Relaxed structures: amorphous Ag25Ge9Te66

A learned potential made each cell by melting and quenching, and DFT then relaxed it at 0 K.

A cell of the glass, with its volume free (Ag24Ge9Te64), relaxed in r2SCAN+rVV10:
97
Lattice="14.3075 0 0 0 14.3075 0 0 0 14.3075" pbc="T T T"
Te 4.603 3.603 0.121
Te 10.27 11.635 0.18
Te 12.6 4.786 0.447
Te 4.399 9.478 0.511
Te 10.329 7.559 0.571
Te 0.429 10.06 0.718
Ag 8.39 13.941 0.836
Te 11.135 0.641 0.918
Te 6.131 1.555 1.455
Ag 12.074 9.392 1.66
Te 0.358 12.717 1.747
Te 2.017 3.201 1.777
Te 3.154 7.247 1.807
Te 9.863 3.745 2.096
Te 6.783 6.214 2.218
Te 3.144 12.922 2.199
Ge 9.367 6.311 2.808
Ag 0.68 8.135 2.899
Ag 5.1 10.708 2.931
Ag 3.47 1.214 3.032
Te 14.009 1.899 2.954
Te 7.208 12.561 3.098
Ag 7.376 3.091 3.414
Te 8.693 10.167 3.486
Ge 12.069 3.579 3.571
Te 13.103 6.072 3.862
Ge 12.253 10.616 3.877
Ag 6.675 8.304 4.065
Te 11.796 13.291 4.144
Te 5.3 4.53 4.585
Te 0.593 10.337 4.715
Ag 10.698 7.218 4.829
Ag 3.152 11.814 4.833
Te 7.767 1.038 5.308
Te 4.453 9.402 5.356
Ag 13.83 0.77 5.516
Te 2.393 1.728 5.622
Te 2.231 6.528 5.684
Te 10.498 9.822 5.701
Ag 5.952 13.355 5.702
Te 9.128 4.848 6.028
Te 11.727 2.881 6.086
Te -0.001 4.747 6.088
Te 10.094 13.489 6.285
Te 6.76 6.486 6.392
Ge 0.922 8.606 6.649
Te 3.452 13.743 6.828
Te 4.459 3.189 6.918
Te 6.227 11.045 7.171
Te 8.101 2.63 7.544
Te 14.222 13.19 7.473
Te 12.824 8.364 7.664
Ag 10.492 6.498 7.887
Ag 3.152 5.404 8.058
Te 8.402 8.32 8.124
Te 2.715 9.347 8.429
Ag 13.15 5.705 8.523
Te 11.83 13.899 8.634
Ag 11.993 2.358 9.014
Te 8.003 12.714 8.958
Ag 1.77 14.142 9.335
Te 0.529 2.519 9.448
Te 4.241 11.896 9.783
Ge 13.403 10.014 9.868
Te 10.875 4.693 10.037
Te 7.586 4.857 10.242
Te 1.102 5.346 10.156
Te 9.758 10.663 10.217
Te 3.602 2.009 10.381
Te 4.609 5.417 10.464
Te 6.333 1.445 10.727
Ge 8.182 7.594 10.679
Te 1.308 8.557 10.694
Te 5.422 8.113 10.944
Ge 6.26 13.097 10.912
Te 9.468 0.483 11.395
Ag 13.359 1.382 11.439
Ag 12.928 6.018 11.399
Te 11.665 8.687 11.445
Te 2.327 12.599 11.765
Te 13.215 12.8 11.769
Ge 10.624 12.468 11.989
Ag 10.586 5.368 12.847
Ag 2.284 10.05 12.899
Te 11.151 2.208 12.952
Te 7.884 4.666 13.019
Ge 3.491 1.469 13.071
Ag 7.521 1.72 13.318
Ag 12.649 10.398 13.34
Te 6.598 12.265 13.371
Te 0.998 2.432 13.488
Te 2.643 6.148 13.571
Te 6.139 7.275 13.723
Te 14.242 6.847 13.77
Ag 4.082 13.337 13.874
Ag 13.929 0.062 13.977
Te 8.428 9.507 14.105

A cell of the glass, with its volume free (Ag26Ge9Te68), relaxed in r2SCAN+rVV10:
103
Lattice="14.57 0 0 0 14.57 0 0 0 14.57" pbc="T T T"
Te 11.07 5.406 0.199
Ag 9.092 7.477 0.228
Te 14.472 11.424 0.343
Te 3.533 6.314 0.475
Te 2.512 9.657 0.683
Te 8.268 11.285 0.701
Ag 9.594 14.375 0.781
Ag 14.068 6.373 1.508
Te 11.472 1.677 1.616
Te 12.157 8.398 1.708
Te 7.151 8.692 1.81
Ag 7.33 1.441 1.902
Te 4.432 11.406 1.889
Ag 9.032 5.178 2.053
Ag 5.098 14.241 2.11
Te 2.497 0.549 2.306
Ag 0.495 13.165 2.455
Te 7.713 13.254 2.545
Te 14.481 3.95 2.76
Te 6.543 5.982 2.945
Ag 13.584 10.619 2.982
Te 0.866 8.495 3.055
Te 9.324 2.657 3.5
Te 2.539 4.441 3.535
Te 12.96 0.349 3.622
Te 11.577 12.392 3.68
Te 10.545 7.068 3.857
Te 5.607 2.181 4.031
Ag 13.001 5.797 4.119
Ge 3.776 10.88 4.323
Te 3.447 8.27 4.425
Ag 7.407 9.813 4.384
Ag 2.629 1.934 4.732
Te 10.198 9.691 4.938
Te 1.48 12.089 4.937
Ag 5.505 14.183 4.989
Te 9.412 0.368 5.535
Te 6.625 7.205 5.516
Ag 7.377 3.626 5.581
Te 11.567 3.713 5.838
Te 5.758 11.553 5.843
Ag 2.534 5.601 6.068
Te 9.068 5.814 6.261
Ge 11.875 12.427 6.33
Te 2.823 14.162 6.255
Te 14.401 6.7 6.373
Te 12.962 10.067 6.769
Te 13.527 14.348 6.815
Te 5.144 4.733 6.997
Te 1.108 2.726 7.081
Ag 3.195 8.267 7.115
Ge 11.25 1.428 7.225
Ag 8.557 10.21 7.162
Te 6.555 0.868 7.348
Ge 13.683 4.366 7.259
Te 9.597 12.783 7.663
Te 4.235 2.272 8.157
Ag 9.783 7.682 8.214
Ag 4.247 12.335 8.378
Te 6.883 8.532 8.478
Te 0.456 11.059 8.533
Te 1.952 6.367 8.788
Te 9.089 2.561 8.854
Ag 0.38 1.007 9.139
Te 4.329 9.551 9.242
Te 11.062 10.055 9.255
Te 6.509 13.652 9.539
Te 12.564 7.482 9.655
Ag 0.784 8.671 9.793
Te 13.671 4.694 9.923
Te 2.534 14.101 10.023
Ag 9.574 14.532 9.99
Ge 11.155 3.627 10.295
Te 12.471 0.992 10.393
Te 4.297 6.525 10.523
Te 7.55 4.27 10.595
Te 9.893 6.114 10.598
Te 13.566 11.887 10.927
Ag 4.675 0.929 11.129
Ag 7.819 8.636 11.087
Te 9.382 10.811 11.451
Te 3.581 3.733 11.571
Ge 6.782 2.09 12.145
Te 1.37 12.775 12.24
Ag 0.922 3.805 12.331
Ag 11.86 7.163 12.424
Ge 13.395 2.284 12.499
Te 1.306 8.275 12.522
Ag 13.461 9.594 12.558
Te 8.755 0.214 12.682
Te 6.724 12.707 12.755
Te 7.189 6.705 12.851
Te 4.336 10.099 12.922
Te 10.83 3.115 12.988
Ge 4.733 7.521 13.03
Te 14.344 6.12 13.311
Te 10.855 9.543 13.638
Te 4.599 14.193 13.704
Te 12.042 12.789 13.955
Ge 4.102 3.89 14.196
Te 13.669 0.464 14.39
Te 2.187 2.039 14.509
Te 6.681 3.273 14.531

A cell of the glass, with its volume free (Ag24Ge9Te64), relaxed in r2SCAN+rVV10:
97
Lattice="14.2533 0 0 0 14.2533 0 0 0 14.2533" pbc="T T T"
Te 9.207 14.115 0.014
Te 4.936 2.617 0.221
Te 8.594 2.821 0.264
Te 13.538 0.26 0.365
Ge 11.071 3.606 0.371
Te 11.306 6.289 0.408
Te 0.964 3.672 0.67
Ag 3.828 9.433 0.704
Te 3.299 5.079 1.393
Te 6.059 11.023 1.609
Ag 1.62 7.411 1.732
Te 1.595 13.18 1.671
Te 6.376 6.069 1.794
Te 1.27 10.33 1.772
Ge 11.901 9.518 2.072
Ag 11.153 14.159 2.081
Ag 9.169 6.053 2.216
Te 9.231 8.894 2.602
Te 2.884 1.677 2.816
Te 11.689 2.63 2.777
Te 13.64 5.908 2.778
Ag 7.568 3.714 2.921
Ag 5.577 8.599 2.89
Ag 8.726 11.658 2.92
Te 6.386 1.209 3.305
Ag 0.171 2.524 3.394
Te 11.552 11.776 3.502
Te 3.107 7.989 4.04
Te 8.787 14.202 4.037
Te 12.757 8.134 4.245
Te 9.986 4.372 4.304
Ge 2.126 10.382 4.279
Ge 3.427 3.888 4.372
Te 3.929 12.314 4.62
Te 14.045 0.127 4.9
Ge 2.412 0.29 5.027
Te 0.901 4.851 5.002
Te 5.901 5.296 5.191
Ge 8.744 8.609 5.217
Te 6.45 9.797 5.428
Ag 7.374 12.384 5.449
Ag 5.927 1.183 5.994
Te 0.231 10.526 6.081
Ag 14.174 2.549 6.366
Te 8.353 6.275 6.408
Te 10.676 9.801 6.53
Te 3.426 2.101 6.703
Te 3.934 6.565 6.808
Te 12.472 5.789 6.993
Te 8.449 2.449 7.075
Ag 3.879 11.291 7.243
Te 10.902 13.469 7.276
Te 1.098 12.702 7.523
Ag 5.445 8.87 7.846
Te 6.279 13.278 7.924
Ag 10.954 3.66 8.036
Ag 5.956 3.023 8.183
Ge 8.702 0.18 8.426
Te 12.547 1.416 8.488
Te 10.759 7.726 8.458
Te 2.65 9.345 8.799
Ag 8.341 4.507 9.039
Te 0.115 5.916 9.008
Te 0.733 3.216 9.061
Te 4.206 4.949 9.105
Te 7.345 10.692 9.289
Te 11.834 11.274 9.356
Ag 2.376 11.855 9.812
Te 6.639 6.679 9.994
Te 3.116 0.226 10.074
Ag 4.577 8.5 10.503
Ag 10.763 2.243 10.591
Te 10.567 5.093 10.617
Te 8.788 8.541 10.682
Ag 9.519 11.663 10.844
Te 6.345 2.33 10.921
Te 13.397 13.176 10.852
Ge 5.742 13.909 11.018
Te 9.018 0.145 11.066
Te 13.092 9.284 11.231
Ag 5.683 11.157 11.421
Te 4.02 3.504 11.974
Ag 8.491 3.886 11.953
Ag 11.156 7.523 12.126
Te 1.398 0.805 12.277
Te 3.091 11.01 12.349
Te 0.301 5.199 12.555
Te 12.475 2.39 12.802
Te 4.051 7.423 12.95
Te 13.216 11.5 13.079
Te 6.806 6.06 13.154
Te 1.1 7.73 13.257
Te 7.308 10.174 13.537
Te 10.027 11.227 13.581
Ge 2.886 13.321 13.584
Te 5.411 14.101 13.857
Ag 8.843 7.728 13.995

A cell of the glass, with its volume free (Ag26Ge9Te68), relaxed in r2SCAN+rVV10:
103
Lattice="14.5063 0 0 0 14.5063 0 0 0 14.5063" pbc="T T T"
Te 12.684 7.747 0.215
Te 5.516 7.407 0.273
Te 7.957 0.717 0.647
Te 12.732 10.983 0.604
Ag 3.225 0.214 0.719
Te 9.167 5.063 0.73
Ag 9.943 7.896 0.693
Ag 5.851 13.519 1.155
Ge 13.786 3.39 1.459
Ag 12.5 13.857 1.491
Te 11.553 1.994 1.935
Te 0.855 13.819 1.911
Te 10.257 12.205 2.054
Te 7.153 3.573 2.172
Te 2.156 7.891 2.179
Te 4.344 2.02 2.421
Te 2.306 5.133 2.656
Te 8.582 9.071 2.846
Ag 7.093 11.41 2.818
Te 6.232 7.512 2.974
Ag 11.617 7.817 2.967
Te 4.351 11.997 2.968
Ag 8.038 14.021 3.213
Ge 1.356 11.239 3.268
Te 13.549 5.392 3.488
Te 13.137 10.111 3.59
Te 0.817 1.502 3.723
Te 10.717 5.354 4.044
Te 4.932 0.048 4.505
Ag 6.513 4.961 4.545
Ag 5.1 9.765 4.547
Te 12.804 0.472 4.638
Te 8.938 1.702 4.798
Te 2.337 8.815 4.776
Ag 11.383 11.845 4.801
Te 3.696 4.842 5.02
Ag 9.528 7.784 5.2
Te 8.694 12.021 5.413
Te 14.382 3.949 5.773
Te 1.685 12.25 5.814
Ag 2.57 0.571 5.919
Te 6.42 2.343 6.04
Ag 11.896 2.834 6.215
Te 13.8 8.719 6.158
Te 6.899 7.177 6.401
Ag 3.97 7.17 6.468
Ge 14.126 13.666 6.556
Ge 9.108 14.281 6.649
Ag 10.866 5.619 6.834
Ag 0.641 6.317 6.964
Te 6.032 10.521 7.141
Ge 5.211 13.092 7.068
Ag 7.521 4.68 7.358
Te 11.159 8.506 7.367
Te 12.261 12.075 7.541
Ag 1.149 10.225 7.722
Te 0.659 1.171 7.897
Te 9.818 3.28 8.04
Te 3.858 2.684 8.104
Te 11.144 0.023 8.288
Te 7.044 0.268 8.282
Te 3.713 9.227 8.459
Te 12.863 6.308 8.889
Te 2.542 6.509 8.961
Te 8.244 7.053 9.12
Te 3.526 12.832 9.148
Te 5.952 3.751 9.687
Te 9.343 11.092 9.703
Ge 3.698 0.806 9.974
Te 0.517 4.679 10.065
Ag 7.067 9.471 10.193
Te 14.458 9.86 10.216
Ge 10.464 4.054 10.483
Ag 12.169 8.344 10.648
Te 7.872 13.256 10.8
Te 12.591 2.548 10.851
Ag 5.532 11.856 10.92
Te 1.308 1.236 10.97
Te 13.379 12.312 11.113
Ag 6.295 7.007 11.307
Te 10.17 6.598 11.392
Te 4.534 9.399 11.599
Te 4.211 5.123 11.686
Te 5.525 1.215 11.792
Te 8.586 2.91 11.925
Te 10.803 10.365 12.074
Ag 1.387 8.89 12.32
Te 11.67 0.549 12.588
Te 1.177 12.883 12.59
Ge 0.543 4.718 12.744
Ge 7.6 5.262 13.019
Te 8.574 8.932 13.05
Te 4.453 13.465 13.131
Te 2.167 6.56 13.526
Te 1.633 2.394 13.631
Te 12.648 4.926 13.869
Te 9.261 13.014 13.911
Ag 14.073 0.51 13.988
Ag 10.214 2.543 14.114
Te 5.406 4.17 14.221
Ag 7.331 11.177 14.337
Te 4.847 10.165 14.407
Te 1.099 10.726 14.454

A cell of the glass, with its volume free (Ag24Ge9Te64), relaxed in r2SCAN+rVV10:
97
Lattice="14.3153 0 0 0 14.3153 0 0 0 14.3153" pbc="T T T"
Te 1.897 5.355 0.126
Ag 6.737 2.781 0.539
Te 10.453 9.835 0.578
Ag 9.106 1.011 0.691
Te 10.228 6.933 0.702
Ag 13.288 5.585 0.778
Ag 5.251 12.796 0.784
Te 11.228 13.546 0.934
Te 3.09 0.158 1.01
Te 4.321 6.511 1.134
Te 6.097 9.58 1.126
Ge 8.229 11.096 1.286
Te 0.428 11.592 1.439
Te 9.854 3.71 1.665
Te 4.099 2.528 2.149
Te 12.617 3.209 2.13
Te 13.811 14.287 2.17
Ag 12.495 10.341 2.399
Te 13.506 7.708 2.53
Te 7.221 1.248 2.861
Te 7.587 7.718 2.987
Te 1.841 8.643 3.068
Te 1.505 3.124 3.157
Ag 9.841 0.197 3.429
Ag 1.45 5.853 3.359
Te 5.787 13.164 3.534
Te 5.968 4.737 3.834
Te 2.152 13.645 3.781
Te 8.398 11.921 3.909
Ag 8.64 3.865 4.178
Te 9.963 6.457 4.351
Ag 5.215 7.399 4.549
Te 4.504 10.23 4.455
Te 12.341 14.14 4.548
Te 11.239 10.921 4.746
Ag 13.028 6.231 4.782
Ag 7.153 9.581 5.09
Ag 10.738 2.254 5.282
Ge 1.619 1.449 5.386
Te 13.041 3.623 5.521
Te 0.433 10.224 5.51
Te 2.951 6.19 5.743
Ge 10.454 8.645 5.781
Te 8.155 1.685 5.982
Ge 4.799 4.358 6.118
Te 4.326 1.799 6.175
Ge 2.87 10.679 6.478
Ag 7.816 13.201 6.527
Ag 8.864 5.346 6.73
Te 12.648 7.825 7.112
Te 8.457 9.028 7.406
Te 2.381 13.073 7.583
Te 13.979 12.054 7.674
Te 9.844 11.787 7.841
Te 6.355 5.527 7.862
Te 11.388 0.006 8.024
Te 5.536 13.128 8.104
Te 13.012 4.072 8.338
Ag 2.468 6.846 8.321
Te 10.951 5.919 8.498
Te 9.261 1.891 8.588
Te 3.506 9.373 8.642
Te 1.783 2.15 8.72
Ag 4.611 1.432 9.055
Ag 1.232 10.609 9.674
Te 6.185 10.754 9.68
Ag 7.315 0.266 9.777
Ag 0.157 6.189 9.849
Te 2.399 4.602 9.962
Ag 11.838 2.166 10.08
Te 6.211 3.483 10.123
Te 13.579 8.751 10.232
Te 8.635 12.143 10.448
Te 14.227 0.813 10.491
Te 10.297 8.555 10.806
Te 7.554 7.941 11.162
Te 3.96 7.194 11.43
Te 9.006 4.753 11.676
Te 1.923 12.261 11.775
Ge 4.778 4.745 12.145
Te 3.869 0.903 12.312
Te 6.619 1.429 12.334
Te 10.2 2.274 12.284
Te 13.167 5.469 12.302
Ag 10.441 10.889 12.275
Ge 10.8 6.511 12.459
Ag 5.986 9.71 12.503
Te 12.171 13.054 12.514
Ag 2.686 3.363 12.701
Te 13.816 8.81 13.049
Te 0.503 1.641 13.057
Ge 14.168 11.437 13.196
Te 3.737 10.949 13.497
Ag 12.53 3.091 13.6
Ge 2.633 7.952 13.699
Te 7.74 12.973 13.862
Te 6.632 5.409 14.031

A cell of the glass, with its volume free (Ag26Ge9Te68), relaxed in r2SCAN+rVV10:
103
Lattice="14.4766 0 0 0 14.4766 0 0 0 14.4766" pbc="T T T"
Te 1.516 2.916 0.076
Ag 5.459 3.634 0.213
Ag 8.086 7.281 0.17
Te 6.023 11.002 0.223
Te 3.572 5.764 0.502
Ge 2.19 12.058 0.525
Te 4.758 0.679 0.719
Te 12.282 5.683 0.719
Ag 0.751 6.126 0.759
Te 14.228 10.798 1.037
Te 0.774 0.383 1.101
Te 10.118 11.396 1.461
Ag 13.427 8.112 1.808
Ge 5.524 12.973 1.927
Te 12.446 0.267 2.09
Te 7.313 4.213 2.198
Te 5.512 7.167 2.255
Te 9.206 6.726 2.672
Te 12.014 3.946 2.912
Te 0.779 3.918 2.985
Ag 2.738 0.407 3.115
Te 8.409 1.717 3.058
Te 3.368 12.033 3.154
Te 11.179 8.88 3.258
Te 7.844 10.592 3.373
Te 3.591 4.127 3.456
Te 13.839 12.728 3.51
Ge 7.495 13.349 3.533
Te 0.736 6.943 3.734
Te 3.825 8.537 3.949
Te 10.263 13.526 3.908
Te 4.956 1.503 4.614
Ag 7.538 7.423 4.731
Te 0.307 9.673 4.731
Te 12.467 5.628 5.16
Ag 10.091 10.859 5.234
Te 0.794 1.651 5.269
Ag 9.511 2.442 5.45
Ag 3.584 13.557 5.531
Te 6.193 9.83 5.663
Te 6.115 5.152 5.758
Ge 3.062 3.008 5.906
Ag 12.251 8.844 5.899
Ag 12.374 12.787 5.851
Te 6.398 13.719 5.928
Ge 4.088 6.766 6.062
Ag 13.888 3.694 6.595
Te 11.522 0.935 6.657
Te 10.251 4.861 6.782
Te 1.841 5.512 6.792
Te 9.311 7.613 7.038
Te 1.754 10.174 7.043
Ag 4.3 11.301 7.04
Te 1.374 14.009 7.078
Te 7.51 2.347 7.448
Te 8.326 10.588 7.462
Te 11.696 10.962 7.743
Ge 7.06 6.448 8.045
Te 13.369 7.177 7.96
Ag 14.29 11.885 8.268
Te 4.818 7.921 8.389
Te 4.003 2.955 8.456
Ag 1.567 7.88 8.542
Te 12.467 2.623 8.725
Ag 7.22 12.815 8.749
Ag 5.824 0.823 9.047
Ag 2.164 1.081 9.257
Te 8.013 4.272 9.341
Ag 3.399 5.551 9.28
Te 4.401 12.942 9.259
Te 9.792 14.018 9.52
Ge 12.442 13.174 9.791
Te 11.833 8.098 10.045
Te 14.087 0.904 10.485
Ge 9.737 2.088 10.608
Te 8.01 7.866 10.583
Te 1.359 11.212 10.579
Te 0.071 4.811 10.87
Te 1.836 6.976 11.168
Ag 13.703 9.605 11.389
Te 7.353 0.984 11.528
Ge 3.96 9.693 11.649
Te 9.776 10.516 11.556
Ag 8.244 12.81 11.634
Te 11.923 5.744 11.714
Te 2.745 2.015 11.949
Te 5.179 3.415 11.901
Te 5.304 12.096 11.907
Ag 4.264 5.995 12.118
Te 12.22 12.017 12.239
Te 0.855 13.179 12.461
Te 6.1 7.995 12.551
Te 8.818 5.393 12.652
Te 11.521 2.014 12.797
Ag 3.525 13.967 13.05
Ag 13.711 3.99 13.463
Te 0.393 8.606 13.754
Te 10.072 9.205 14.002
Ag 11.363 14.008 14.038
Ag 7.325 1.443 14.376
Te 9.486 3.248 14.436
Te 3.396 9.646 14.356
Te 8.632 13.325 14.413
